Computed properties of Nb3GeC (Cmcm)

This crystal was modelled from Nb3SiC (Cmcm; itself a constructed crystal) by replacing Si by Sn, then replacing Sn by Ge.

We optimised the atoms and lattice with plane-wave r2SCAN in VASP, keeping the symmetry. For comparison we relaxed it with the machine-learned potential PET-OMat-S.

Computing times, on virtual CPUs of a shared Intel Xeon server
Method | k-points | One run
r2SCAN (VASP) | 11×11×4 | 2.7 min on 12 CPUs
MS-B86bl (VASP) | 11×11×4 | 2.9 min on 12 CPUs
PET-OMat-S | n/a | under 1 s on 1 CPU
One run is the wall time to compute the 10-atom cell from scratch, at fixed geometry with those k-points, plus any analysis of its bands, orbitals and charges, which differs between methods.

The formation energy's elemental references include diamond-cubic C. The density of states is a broadened average over interpolated bands, and can be 20% or more from the value at the Fermi level itself.

Property | r2SCAN | PET-OMat-S
Formation energy (eV/atom) | −0.666 | −0.571
Volume per atom (Å³) | 14.74 | 15.03
Bulk modulus (GPa) | n/a | 195
Density of states within 0.4 eV of E_F (states/eV per atom) | 0.41 | n/a

It has no band gap in r2SCAN, and the states at the Fermi level are mainly Nb d.

At 0 K, PET-OMat-S finds no imaginary vibration in a supercell of 80 atoms.

The crystal is orthorhombic (Cmcm). Its primitive cell in POSCAR format:
Nb3GeC
1.0
1.6719 -5.2756 0
1.6719 5.2756 0
0 0 8.3584
C Ge Nb
2 2 6
Direct
0 0 0
0 0 0.5
0.2554 0.7446 0.25
0.7446 0.2554 0.75
0.9483 0.0517 0.25
0.0517 0.9483 0.75
0.6336 0.3664 0.0528
0.3664 0.6336 0.9472
0.3664 0.6336 0.5528
0.6336 0.3664 0.4472